Relaxed crystal structures

Na2WO4 (Fd-3m), relaxed in r2SCAN:
{"group": "Fd-3m", "origin": 2, "cell": {"a": 9.089}, "sites": [["Na", "16d", 0.5, 0.5, 0.5], ["W", "8a", 0.125, 0.125, 0.125], ["O", "32e", 0.2383, 0.2383, 0.2383]]}

Na2WO4 (Fddd), relaxed in r2SCAN:
{"group": "Fddd", "origin": 2, "cell": {"a": 6.417, "b": 12.68, "c": 10.391}, "sites": [["Na", "16g", 0.125, 0.125, 0.4453], ["W", "8a", 0.125, 0.125, 0.125], ["O", "32h", -0.0325, 0.047, 0.229]]}

NaW2O6 (P-4m2), relaxed in r2SCAN:
{"group": "P-4m2", "cell": {"a": 7.238, "c": 10.375}, "sites": [["Na", "1a", 0, 0, 0], ["Na", "1c", 0.5, 0.5, 0.5], ["Na", "2g", 0, 0.5, 0.1668], ["W", "4j", 0.2458, 0, 0.3757], ["W", "4k", 0.2485, 0.5, 0.8723], ["O", "2e", 0, 0, 0.2995], ["O", "2f", 0.5, 0.5, 0.1817], ["O", "2g", 0, 0.5, 0.5791], ["O", "2g", 0, 0.5, 0.9483], ["O", "4h", 0.3131, 0.3131, 0], ["O", "4i", 0.1837, 0.1837, 0.5], ["O", "8l", 0.1869, 0.3134, 0.7564]]}

Na2W2O7 (I4/mmm), relaxed in r2SCAN:
{"group": "I4/mmm", "cell": {"a": 3.86, "c": 19.241}, "sites": [["Na", "4d", 0, 0.5, 0.25], ["W", "4e", 0, 0, 0.0991], ["O", "2a", 0, 0, 0], ["O", "4e", 0, 0, 0.196], ["O", "8g", 0, 0.5, 0.0991]]}

Na2W2O7 (Fd-3m), relaxed in r2SCAN:
{"group": "Fd-3m", "origin": 2, "cell": {"a": 10.293}, "sites": [["Na", "16d", 0.5, 0.5, 0.5], ["W", "16c", 0, 0, 0], ["O", "48f", 0.309, 0.125, 0.125], ["O", "8b", 0.375, 0.375, 0.375]]}
